Relaxed structures from a DFT study of the reaction Hf-N-H* + AlCl3 → Hf-N-AlCl2* + HCl (next cycle's ligand exchange; following N-H* + HfCl4 → N-HfCl3* + HCl and then N-HfCl3* + NH3 → N-HfCl2(NH2)* + HCl and then N-HfCl2(NH2)* + NH3 → N-HfCl(NH2)2* + HCl and then N-HfCl(NH2)2* + NH3 → N-Hf(NH2)3* + HCl; the grafted Hf is bonded to one N and two NH2 of the surface) on β-Si3N4(0001) with 6.0 NH2 and 6.0 NH per nm²

They can include metastable forms and reference structures, such as a clean host or a free molecule. Learned potentials proposed many of the starting structures, and made any amorphous part.

A slab (H50HfN72Si45), relaxed in r2SCAN+rVV10 with the first 60 atoms held:
168
Lattice="13.1581 0 0 -6.5791 11.3953 0 0 0 27.5" pbc="T T F"
H 10.907 0.976 6
H 6.859 1.361 6
H 1.971 1.461 6
H 4.328 4.775 6
H 0.28 5.159 6
H 8.55 5.26 6
H -2.251 8.573 6
H 6.859 8.958 6
H 1.971 9.058 6
H 4.546 1.866 6.36
H -0.657 2.727 6.36
H 9.268 3.005 6.359
H -2.033 5.664 6.36
H 5.922 6.525 6.36
H 2.69 6.803 6.359
H 4.546 9.463 6.36
H -0.657 10.323 6.36
H -3.89 10.602 6.359
N 8.772 0 7.197
Si 10.487 0.212 7.197
Si 7.731 1.378 7.197
Si 1.52 2.207 7.197
N -0.203 2.392 7.197
N 4.609 2.426 7.197
N 8.752 2.779 7.197
N 2.193 3.798 7.197
Si 3.908 4.011 7.197
Si 1.152 5.177 7.197
Si 8.099 6.006 7.197
N -1.97 6.225 7.197
N 6.376 6.19 7.197
N 2.173 6.577 7.197
N -4.386 7.597 7.197
Si -2.672 7.809 7.197
Si 7.731 8.975 7.197
Si 1.52 9.804 7.197
N -0.203 9.989 7.197
N 4.609 10.023 7.197
N -4.406 10.375 7.197
N 4.386 0 8.649
N 10.985 1.02 8.649
N 1.97 1.372 8.649
N 6.782 1.406 8.649
Si 5.059 1.591 8.649
Si -1.152 2.42 8.649
Si 9.251 3.586 8.649
N -2.193 3.798 8.649
N 4.406 4.818 8.649
N 0.203 5.205 8.649
N 8.549 5.171 8.649
Si -1.52 5.39 8.649
Si 5.427 6.218 8.649
Si 2.672 7.384 8.649
N 4.386 7.597 8.649
N -2.173 8.617 8.649
N 1.97 8.969 8.649
N 6.782 9.003 8.649
Si 5.059 9.188 8.649
Si -1.152 10.017 8.649
Si -3.908 11.183 8.649
N 8.772 0.002 10.118
Si 10.492 0.199 10.098
Si 7.737 1.387 10.093
Si 1.504 2.208 10.1
N -0.22 2.4 10.093
N 4.611 2.409 10.095
N 8.755 2.793 10.098
N 2.192 3.796 10.132
Si 3.911 3.998 10.102
Si 1.156 5.186 10.103
Si 8.087 6.006 10.103
N -1.959 6.217 10.098
N 6.361 6.186 10.096
N 2.186 6.58 10.089
N -4.381 7.596 10.13
Si -2.659 7.807 10.105
Si 7.74 8.982 10.099
Si 1.502 9.806 10.093
N -0.222 9.993 10.114
N 4.62 10.011 10.093
N -4.399 10.387 10.095
N 10.995 1.008 11.546
N 6.782 1.407 11.543
Si -1.176 2.421 11.547
Si 2.675 7.393 11.546
N 1.987 8.97 11.52
N 6.794 9.008 11.549
N 1.947 1.374 11.556
Si 5.061 1.576 11.551
Si 9.233 3.599 11.565
N 4.415 4.789 11.561
N 0.213 5.211 11.558
N 8.525 5.172 11.56
Si -1.506 5.396 11.564
Si 5.418 6.198 11.559
N 4.392 7.588 11.646
N -2.173 8.618 11.559
Si 5.076 9.177 11.551
Si -1.123 10.006 11.629
Si -3.909 11.194 11.553
N 10.951 3.809 11.657
N -2.194 11.388 11.67
N -0.182 2.433 12.932
N 4.535 2.431 12.946
N 8.73 2.711 12.949
N 6.416 6.202 12.946
N -1.998 6.279 12.949
N 2.169 6.522 12.925
N 4.595 10.047 12.94
N -4.43 10.322 12.932
Si 10.498 0.218 13.004
Si 7.74 1.312 12.974
Si 1.506 2.215 13.005
Si 3.888 4.022 13.024
Si 1.141 5.165 13.024
Si 8.111 6.003 13.022
Si -2.704 7.833 12.996
Si 7.705 8.954 13.017
Si 1.546 9.784 12.978
N -0.141 10.002 13.023
N 2.22 11.374 13.116
N 2.185 3.79 13.181
N 8.756 7.597 13.159
H 4.058 1.798 13.589
H 9.501 2.644 13.615
H -0.518 3.111 13.615
H 2.893 6.529 13.64
H 6.068 6.871 13.631
H 4.142 9.421 13.608
H -2.381 5.648 13.652
H -3.769 10.431 13.691
H 5.891 1.835 14.253
N 10.888 1.119 14.429
N 6.703 1.232 14.397
N 1.978 1.359 14.442
N 4.333 4.911 14.434
N 0.162 5.096 14.447
N 8.692 5.186 14.426
N 6.731 8.883 14.437
N 2.153 8.997 14.393
N -2.228 8.691 14.454
H 1.482 0.49 14.593
H 11.859 1.347 14.587
H 8.398 4.232 14.573
H 5.314 5.109 14.571
H 1.769 8.09 14.618
H 6.039 9.6 14.592
H -0.403 5.907 14.658
H -1.515 8.135 14.955
H -3.006 8.784 15.099
Hf -0.548 10.389 15.12
H 7.177 1.584 15.221
H 2.15 9.603 15.212
H 10.459 0.744 15.266
H 1.913 1.94 15.269
H 3.897 4.592 15.288
H 0.689 4.831 15.269
H 8.67 5.722 15.281
H 7.199 8.609 15.289
H 3.518 0.178 15.396
N -2.22 11.278 15.88
N -0.283 8.586 16.279
H 8.098 0.471 16.496
N 0.949 11.03 16.47
H 4.49 0.514 16.663
H 0.604 8.404 16.734
H -0.997 8.347 16.961
H 1.121 10.521 17.326

A slab (AlCl2H49HfN72Si45), relaxed in r2SCAN+rVV10 with the first 60 atoms held:
170
Lattice="13.1581 0 0 -6.5791 11.3953 0 0 0 27.5" pbc="T T F"
H 10.907 0.976 6
H 6.859 1.361 6
H 1.971 1.461 6
H 4.328 4.775 6
H 0.28 5.159 6
H 8.55 5.26 6
H -2.251 8.573 6
H 6.859 8.958 6
H 1.971 9.058 6
H 4.546 1.866 6.36
H -0.657 2.727 6.36
H 9.268 3.005 6.359
H -2.033 5.664 6.36
H 5.922 6.525 6.36
H 2.69 6.803 6.359
H 4.546 9.463 6.36
H -0.657 10.323 6.36
H -3.89 10.602 6.359
N 8.772 0 7.197
Si 10.487 0.212 7.197
Si 7.731 1.378 7.197
Si 1.52 2.207 7.197
N -0.203 2.392 7.197
N 4.609 2.426 7.197
N 8.752 2.779 7.197
N 2.193 3.798 7.197
Si 3.908 4.011 7.197
Si 1.152 5.177 7.197
Si 8.099 6.006 7.197
N -1.97 6.225 7.197
N 6.376 6.19 7.197
N 2.173 6.577 7.197
N -4.386 7.597 7.197
Si -2.672 7.809 7.197
Si 7.731 8.975 7.197
Si 1.52 9.804 7.197
N -0.203 9.989 7.197
N 4.609 10.023 7.197
N -4.406 10.375 7.197
N 4.386 0 8.649
N 10.985 1.02 8.649
N 1.97 1.372 8.649
N 6.782 1.406 8.649
Si 5.059 1.591 8.649
Si -1.152 2.42 8.649
Si 9.251 3.586 8.649
N -2.193 3.798 8.649
N 4.406 4.818 8.649
N 0.203 5.205 8.649
N 8.549 5.171 8.649
Si -1.52 5.39 8.649
Si 5.427 6.218 8.649
Si 2.672 7.384 8.649
N 4.386 7.597 8.649
N -2.173 8.617 8.649
N 1.97 8.969 8.649
N 6.782 9.003 8.649
Si 5.059 9.188 8.649
Si -1.152 10.017 8.649
Si -3.908 11.183 8.649
Si 10.49 0.196 10.1
Si 7.736 1.387 10.093
Si 1.503 2.208 10.103
N -0.223 2.392 10.096
N 4.612 2.419 10.088
N 8.753 2.793 10.096
N 2.191 3.799 10.131
Si 3.912 4.003 10.102
Si 1.158 5.188 10.102
Si 8.089 6.006 10.104
N -1.963 6.211 10.094
N 6.364 6.19 10.095
N 2.188 6.584 10.095
N -4.38 7.597 10.132
Si -2.659 7.804 10.104
Si 7.741 8.985 10.103
Si 1.501 9.804 10.094
N -0.221 9.996 10.1
N 4.621 10.007 10.099
N -4.402 10.39 10.099
N 2.191 11.394 10.121
N 6.78 1.415 11.536
Si 5.062 1.587 11.543
Si -1.51 5.368 11.546
N 1.972 8.967 11.539
N 4.372 0.012 11.623
N 10.983 0.992 11.556
N 1.941 1.381 11.563
Si -1.177 2.399 11.553
Si 9.227 3.594 11.565
N 10.949 3.787 11.647
N 4.418 4.798 11.56
N 0.211 5.219 11.556
N 8.531 5.177 11.564
Si 5.428 6.203 11.562
Si 2.677 7.395 11.554
N -2.156 8.612 11.559
N 6.811 9.015 11.564
Si 5.09 9.178 11.556
Si -1.148 10.033 11.591
Si -3.915 11.205 11.557
N 4.397 7.591 11.655
N -0.183 2.414 12.936
N 4.545 2.44 12.937
N 8.718 2.708 12.946
N -2.022 6.226 12.929
N 6.436 6.229 12.945
N 2.174 6.532 12.949
N 4.58 10.049 12.936
Si 10.475 0.217 13.023
Si 7.714 1.318 12.981
Si 1.507 2.22 13.018
Si 3.893 4.023 13.02
Si 1.139 5.163 13.02
Si 8.13 6.019 13.029
Si -2.659 7.808 12.992
Si 7.738 8.973 13.035
Si 1.477 9.814 12.961
N -0.182 10.075 12.964
N -4.388 10.334 12.952
N 2.198 11.37 13.128
N 2.188 3.802 13.17
N -4.361 7.614 13.181
H 4.085 1.805 13.588
H 9.478 2.653 13.625
H -0.534 3.066 13.635
H -2.501 5.602 13.583
H 2.945 6.445 13.614
H 6.09 6.899 13.632
H 4.387 9.422 13.707
H -3.755 10.483 13.737
N 6.696 1.236 14.409
H 5.953 1.93 14.398
N 4.333 4.929 14.422
N 0.144 5.071 14.424
N 8.712 5.202 14.433
H 1.576 7.99 14.424
N 6.741 8.91 14.442
N 10.852 1.096 14.452
N 2.016 1.422 14.464
H -0.63 5.706 14.529
N -1.982 8.495 14.492
N 1.623 9.002 14.516
H 8.398 4.256 14.596
H 5.313 5.137 14.551
H 6.177 9.731 14.613
H 1.633 0.506 14.657
H 11.811 1.304 14.684
H -1.351 7.769 14.826
H 2.395 9.254 15.121
Hf -0.522 10.389 15.083
H 7.278 1.35 15.238
H -2.733 8.54 15.184
H 10.303 0.844 15.265
H 1.938 2.006 15.287
H 3.919 4.599 15.284
H 0.605 4.871 15.299
H 8.684 5.752 15.281
H 7.277 8.701 15.278
H 3.791 0.634 15.388
N -2.217 11.261 15.716
N 1.008 11.055 16.434
H 1.613 10.38 16.888
N -1.058 9.189 17.033
H -1.327 8.212 17.082
Cl -4.252 8.958 17.099
H 7.301 0.297 17.174
Al -2.557 10.347 17.245
H -0.324 9.323 17.718
Cl 3.944 0.031 19.075

A slab (AlCl2H49HfN72Si45), relaxed in r2SCAN+rVV10 with the first 60 atoms held:
170
Lattice="13.1581 0 0 -6.5791 11.3953 0 0 0 27.5" pbc="T T F"
H 10.907 0.976 6
H 6.859 1.361 6
H 1.971 1.461 6
H 4.328 4.775 6
H 0.28 5.159 6
H 8.55 5.26 6
H -2.251 8.573 6
H 6.859 8.958 6
H 1.971 9.058 6
H 4.546 1.866 6.36
H -0.657 2.727 6.36
H 9.268 3.005 6.359
H -2.033 5.664 6.36
H 5.922 6.525 6.36
H 2.69 6.803 6.359
H 4.546 9.463 6.36
H -0.657 10.323 6.36
H -3.89 10.602 6.359
N 8.772 0 7.197
Si 10.487 0.212 7.197
Si 7.731 1.378 7.197
Si 1.52 2.207 7.197
N -0.203 2.392 7.197
N 4.609 2.426 7.197
N 8.752 2.779 7.197
N 2.193 3.798 7.197
Si 3.908 4.011 7.197
Si 1.152 5.177 7.197
Si 8.099 6.006 7.197
N -1.97 6.225 7.197
N 6.376 6.19 7.197
N 2.173 6.577 7.197
N -4.386 7.597 7.197
Si -2.672 7.809 7.197
Si 7.731 8.975 7.197
Si 1.52 9.804 7.197
N -0.203 9.989 7.197
N 4.609 10.023 7.197
N -4.406 10.375 7.197
N 4.386 0 8.649
N 10.985 1.02 8.649
N 1.97 1.372 8.649
N 6.782 1.406 8.649
Si 5.059 1.591 8.649
Si -1.152 2.42 8.649
Si 9.251 3.586 8.649
N -2.193 3.798 8.649
N 4.406 4.818 8.649
N 0.203 5.205 8.649
N 8.549 5.171 8.649
Si -1.52 5.39 8.649
Si 5.427 6.218 8.649
Si 2.672 7.384 8.649
N 4.386 7.597 8.649
N -2.173 8.617 8.649
N 1.97 8.969 8.649
N 6.782 9.003 8.649
Si 5.059 9.188 8.649
Si -1.152 10.017 8.649
Si -3.908 11.183 8.649
N 8.771 -0.001 10.125
Si 10.492 0.195 10.099
Si 7.736 1.386 10.093
Si 1.503 2.206 10.103
N -0.223 2.395 10.093
N 4.609 2.414 10.089
N 8.748 2.795 10.097
N 2.191 3.797 10.134
Si 3.912 4.002 10.102
Si 1.157 5.187 10.101
Si 8.089 6.007 10.105
N -1.964 6.215 10.094
N 6.364 6.189 10.094
N 2.187 6.581 10.088
N -4.379 7.599 10.136
Si -2.658 7.807 10.105
Si 7.739 8.986 10.105
Si 1.502 9.803 10.096
N -0.22 9.998 10.106
N 4.623 10.009 10.095
N -4.396 10.388 10.101
N 6.78 1.411 11.541
Si 5.059 1.581 11.54
Si -1.186 2.411 11.542
Si -1.513 5.376 11.548
Si 2.678 7.393 11.545
N 1.968 8.963 11.53
N 10.983 0.999 11.552
N 1.941 1.374 11.563
Si 9.221 3.597 11.568
N 10.94 3.796 11.643
N 4.425 4.792 11.56
N 0.206 5.216 11.552
N 8.526 5.178 11.567
Si 5.426 6.204 11.562
N 4.395 7.591 11.643
N -2.15 8.611 11.564
N 6.806 9.02 11.562
Si 5.083 9.18 11.557
Si -1.125 10.02 11.61
Si -3.911 11.196 11.564
N 4.383 0 11.652
N -0.192 2.442 12.919
N 4.522 2.432 12.931
N -2.022 6.235 12.937
N 6.43 6.231 12.946
N 2.187 6.501 12.917
N 4.564 10.039 12.936
Si 10.482 0.214 13.015
Si 7.724 1.312 12.98
Si 1.491 2.222 13.006
N 8.72 2.707 12.953
Si 3.886 4.026 13.019
Si 1.139 5.157 13.013
Si 8.122 6.022 13.031
Si -2.671 7.813 12.992
Si 7.722 8.971 13.039
Si 1.525 9.776 12.992
N -0.157 10.044 13.004
N -4.397 10.33 12.956
N 2.184 3.793 13.171
N -4.367 7.616 13.182
N 2.2 11.37 13.157
H 4.032 1.8 13.563
H 9.489 2.642 13.623
H -0.528 3.114 13.608
H -2.5 5.609 13.589
H 2.943 6.451 13.601
H 6.095 6.917 13.625
H 4.121 9.409 13.608
H -3.79 10.495 13.757
H 5.859 1.904 14.202
N 10.903 1.121 14.425
N 6.636 1.259 14.372
N 4.336 4.915 14.422
N 0.147 5.075 14.422
N 8.709 5.204 14.433
N 2.094 8.926 14.379
N 6.716 8.885 14.426
N 1.933 1.412 14.467
H 11.88 1.353 14.542
H 5.31 5.154 14.539
H -0.613 5.727 14.528
H 1.859 7.949 14.466
N -2.016 8.533 14.498
H 6.008 9.598 14.522
H 1.5 0.513 14.639
H 8.403 4.255 14.587
H -1.321 7.852 14.803
Hf -0.687 10.501 15.042
H 7.078 1.546 15.241
H -2.762 8.503 15.198
H 3.563 0.649 15.258
H 10.53 0.733 15.283
H 1.827 2.002 15.284
H 3.932 4.587 15.289
H 0.623 4.894 15.294
H 8.659 5.75 15.284
H 7.22 8.756 15.296
H 1.999 9.433 15.257
N -2.377 11.359 15.651
H 8.3 0.138 16.05
N 0.964 10.91 16.303
N -1.159 9.378 17.043
H -1.408 8.396 17.081
Cl -4.33 9.039 17.1
Al -2.696 10.492 17.216
H 1.087 10.684 17.279
H -0.458 9.506 17.763
Cl 3.773 0.21 19.02

A slab (AlCl2H49HfN72Si45), relaxed in r2SCAN+rVV10 with the first 60 atoms held:
170
Lattice="13.1581 0 0 -6.5791 11.3953 0 0 0 27.5" pbc="T T F"
H 10.907 0.976 6
H 6.859 1.361 6
H 1.971 1.461 6
H 4.328 4.775 6
H 0.28 5.159 6
H 8.55 5.26 6
H -2.251 8.573 6
H 6.859 8.958 6
H 1.971 9.058 6
H 4.546 1.866 6.36
H -0.657 2.727 6.36
H 9.268 3.005 6.359
H -2.033 5.664 6.36
H 5.922 6.525 6.36
H 2.69 6.803 6.359
H 4.546 9.463 6.36
H -0.657 10.323 6.36
H -3.89 10.602 6.359
N 8.772 0 7.197
Si 10.487 0.212 7.197
Si 7.731 1.378 7.197
Si 1.52 2.207 7.197
N -0.203 2.392 7.197
N 4.609 2.426 7.197
N 8.752 2.779 7.197
N 2.193 3.798 7.197
Si 3.908 4.011 7.197
Si 1.152 5.177 7.197
Si 8.099 6.006 7.197
N -1.97 6.225 7.197
N 6.376 6.19 7.197
N 2.173 6.577 7.197
N -4.386 7.597 7.197
Si -2.672 7.809 7.197
Si 7.731 8.975 7.197
Si 1.52 9.804 7.197
N -0.203 9.989 7.197
N 4.609 10.023 7.197
N -4.406 10.375 7.197
N 4.386 0 8.649
N 10.985 1.02 8.649
N 1.97 1.372 8.649
N 6.782 1.406 8.649
Si 5.059 1.591 8.649
Si -1.152 2.42 8.649
Si 9.251 3.586 8.649
N -2.193 3.798 8.649
N 4.406 4.818 8.649
N 0.203 5.205 8.649
N 8.549 5.171 8.649
Si -1.52 5.39 8.649
Si 5.427 6.218 8.649
Si 2.672 7.384 8.649
N 4.386 7.597 8.649
N -2.173 8.617 8.649
N 1.97 8.969 8.649
N 6.782 9.003 8.649
Si 5.059 9.188 8.649
Si -1.152 10.017 8.649
Si -3.908 11.183 8.649
Si 10.49 0.196 10.1
Si 7.736 1.387 10.093
Si 1.503 2.208 10.103
N -0.223 2.392 10.096
N 4.613 2.419 10.088
N 8.753 2.793 10.095
N 2.191 3.799 10.131
Si 3.912 4.003 10.102
Si 1.158 5.188 10.102
Si 8.089 6.006 10.104
N -1.962 6.212 10.094
N 6.364 6.189 10.095
N 2.187 6.584 10.095
N -4.38 7.597 10.132
Si -2.659 7.804 10.104
Si 7.741 8.985 10.103
Si 1.501 9.804 10.094
N -0.221 9.995 10.101
N 4.622 10.007 10.099
N -4.402 10.39 10.099
N 2.191 11.394 10.12
N 6.781 1.414 11.536
Si 5.062 1.587 11.543
Si -1.51 5.368 11.546
N 1.973 8.967 11.538
N 4.372 0.012 11.624
N 10.983 0.993 11.556
N 1.942 1.381 11.563
Si -1.177 2.399 11.553
Si 9.227 3.594 11.565
N 10.949 3.787 11.647
N 4.417 4.799 11.56
N 0.212 5.219 11.556
N 8.531 5.177 11.564
Si 5.428 6.202 11.562
Si 2.677 7.395 11.554
N -2.158 8.612 11.559
N 6.811 9.014 11.564
Si 5.089 9.178 11.556
Si -1.147 10.032 11.592
Si -3.914 11.205 11.557
N 4.396 7.591 11.655
N -0.183 2.413 12.936
N 4.547 2.442 12.937
N 8.718 2.709 12.946
N -2.021 6.227 12.93
N 6.435 6.228 12.945
N 2.174 6.532 12.949
N 4.58 10.05 12.936
Si 10.475 0.218 13.023
Si 7.714 1.319 12.981
Si 1.508 2.22 13.018
Si 3.893 4.023 13.02
Si 1.139 5.162 13.02
Si 8.129 6.019 13.029
Si -2.661 7.808 12.992
Si 7.736 8.972 13.036
Si 1.479 9.814 12.961
N -0.182 10.07 12.966
N -4.389 10.334 12.952
N 2.197 11.371 13.129
N 2.188 3.802 13.17
N -4.363 7.613 13.18
H 4.091 1.806 13.591
H 9.477 2.654 13.626
H -0.533 3.066 13.635
H -2.498 5.603 13.584
H 2.944 6.445 13.614
H 6.088 6.896 13.633
H 4.388 9.423 13.707
H -3.758 10.484 13.738
N 6.698 1.234 14.41
H 5.961 1.932 14.412
N 4.331 4.929 14.422
N 0.145 5.07 14.425
N 8.711 5.202 14.433
H 1.577 7.991 14.425
N 6.74 8.911 14.442
N 10.853 1.097 14.452
N 2.018 1.423 14.465
H -0.625 5.708 14.535
N -1.99 8.497 14.493
N 1.63 9.003 14.517
H 8.397 4.257 14.597
H 5.311 5.134 14.557
H 6.177 9.732 14.613
H 1.634 0.509 14.663
H 11.811 1.304 14.684
H -1.365 7.769 14.833
H 2.406 9.25 15.116
Hf -0.522 10.385 15.085
H 7.284 1.329 15.24
H -2.744 8.55 15.181
H 10.302 0.848 15.265
H 1.941 2.012 15.284
H 3.91 4.604 15.282
H 0.608 4.864 15.298
H 8.684 5.753 15.281
H 7.276 8.702 15.279
H 3.797 0.636 15.401
N -2.21 11.263 15.727
N 1.001 11.054 16.442
H 1.624 10.386 16.882
N -1.055 9.178 17.03
H -1.331 8.202 17.074
Cl -4.254 8.973 17.108
H 7.282 0.278 17.193
Al -2.546 10.343 17.255
H -0.319 9.303 17.713
Cl 3.984 0.012 19.096

A slab (AlCl2H49HfN72Si45), relaxed in r2SCAN+rVV10 with the first 60 atoms held:
170
Lattice="13.1581 0 0 -6.5791 11.3953 0 0 0 27.5" pbc="T T F"
H 10.907 0.976 6
H 6.859 1.361 6
H 1.971 1.461 6
H 4.328 4.775 6
H 0.28 5.159 6
H 8.55 5.26 6
H -2.251 8.573 6
H 6.859 8.958 6
H 1.971 9.058 6
H 4.546 1.866 6.36
H -0.657 2.727 6.36
H 9.268 3.005 6.359
H -2.033 5.664 6.36
H 5.922 6.525 6.36
H 2.69 6.803 6.359
H 4.546 9.463 6.36
H -0.657 10.323 6.36
H -3.89 10.602 6.359
N 8.772 0 7.197
Si 10.487 0.212 7.197
Si 7.731 1.378 7.197
Si 1.52 2.207 7.197
N -0.203 2.392 7.197
N 4.609 2.426 7.197
N 8.752 2.779 7.197
N 2.193 3.798 7.197
Si 3.908 4.011 7.197
Si 1.152 5.177 7.197
Si 8.099 6.006 7.197
N -1.97 6.225 7.197
N 6.376 6.19 7.197
N 2.173 6.577 7.197
N -4.386 7.597 7.197
Si -2.672 7.809 7.197
Si 7.731 8.975 7.197
Si 1.52 9.804 7.197
N -0.203 9.989 7.197
N 4.609 10.023 7.197
N -4.406 10.375 7.197
N 4.386 0 8.649
N 10.985 1.02 8.649
N 1.97 1.372 8.649
N 6.782 1.406 8.649
Si 5.059 1.591 8.649
Si -1.152 2.42 8.649
Si 9.251 3.586 8.649
N -2.193 3.798 8.649
N 4.406 4.818 8.649
N 0.203 5.205 8.649
N 8.549 5.171 8.649
Si -1.52 5.39 8.649
Si 5.427 6.218 8.649
Si 2.672 7.384 8.649
N 4.386 7.597 8.649
N -2.173 8.617 8.649
N 1.97 8.969 8.649
N 6.782 9.003 8.649
Si 5.059 9.188 8.649
Si -1.152 10.017 8.649
Si -3.908 11.183 8.649
Si 10.491 0.196 10.1
Si 7.736 1.387 10.093
Si 1.503 2.208 10.103
N -0.223 2.392 10.096
N 4.613 2.42 10.088
N 8.753 2.793 10.095
N 2.191 3.799 10.131
Si 3.912 4.003 10.102
Si 1.158 5.188 10.102
Si 8.089 6.006 10.104
N -1.963 6.211 10.094
N 6.363 6.19 10.096
N 2.188 6.584 10.095
N -4.38 7.597 10.132
Si -2.659 7.804 10.104
Si 7.741 8.985 10.103
Si 1.501 9.804 10.094
N -0.221 9.996 10.1
N 4.622 10.007 10.1
N -4.402 10.39 10.099
N 2.192 11.394 10.119
N 6.781 1.415 11.536
Si 5.062 1.587 11.543
Si -1.51 5.368 11.546
N 1.972 8.967 11.538
N 4.372 0.012 11.623
N 10.983 0.993 11.556
N 1.942 1.381 11.563
Si -1.177 2.399 11.553
Si 9.228 3.594 11.565
N 10.949 3.787 11.647
N 4.417 4.799 11.56
N 0.212 5.219 11.556
N 8.531 5.177 11.564
Si 5.428 6.202 11.562
Si 2.677 7.395 11.554
N -2.157 8.612 11.559
N 6.811 9.014 11.564
Si 5.09 9.178 11.556
Si -1.148 10.032 11.591
Si -3.914 11.205 11.557
N 4.396 7.591 11.656
N -0.183 2.413 12.937
N 4.547 2.442 12.937
N 8.718 2.708 12.946
N -2.02 6.227 12.93
N 6.435 6.227 12.945
N 2.174 6.532 12.949
N 4.581 10.05 12.937
Si 10.475 0.217 13.023
Si 7.714 1.319 12.982
Si 1.508 2.219 13.017
Si 3.893 4.023 13.02
Si 1.14 5.162 13.02
Si 8.129 6.019 13.029
Si -2.661 7.808 12.991
Si 7.737 8.972 13.035
Si 1.478 9.814 12.961
N -0.183 10.071 12.966
N -4.389 10.334 12.952
N 2.197 11.37 13.13
N 2.188 3.802 13.17
N -4.362 7.612 13.179
H 4.092 1.806 13.591
H 9.478 2.653 13.626
H -0.533 3.066 13.635
H -2.498 5.603 13.584
H 2.944 6.445 13.615
H 6.089 6.895 13.633
H 4.389 9.423 13.708
H -3.758 10.485 13.737
N 6.698 1.235 14.41
H 5.961 1.933 14.411
N 4.331 4.929 14.423
N 0.145 5.07 14.425
N 8.712 5.202 14.433
H 1.574 7.989 14.422
N 6.744 8.91 14.443
N 10.852 1.097 14.452
N 2.018 1.422 14.464
H -0.625 5.709 14.533
N -1.991 8.499 14.492
N 1.626 9.002 14.516
H 8.399 4.257 14.598
H 5.311 5.134 14.557
H 6.181 9.731 14.617
H 1.633 0.508 14.662
H 11.811 1.304 14.685
H -1.369 7.771 14.836
H 2.401 9.247 15.117
Hf -0.523 10.386 15.085
H 7.284 1.331 15.24
H -2.746 8.556 15.179
H 10.302 0.848 15.265
H 1.941 2.01 15.284
H 3.911 4.603 15.283
H 0.608 4.868 15.299
H 8.686 5.754 15.28
H 7.281 8.7 15.279
H 3.795 0.635 15.402
N -2.211 11.263 15.729
N 1.001 11.052 16.441
H 1.625 10.382 16.878
N -1.056 9.177 17.029
H -1.333 8.202 17.074
Cl -4.254 8.975 17.113
H 7.285 0.274 17.195
Al -2.545 10.344 17.257
H -0.318 9.3 17.711
Cl 3.99 0.013 19.098
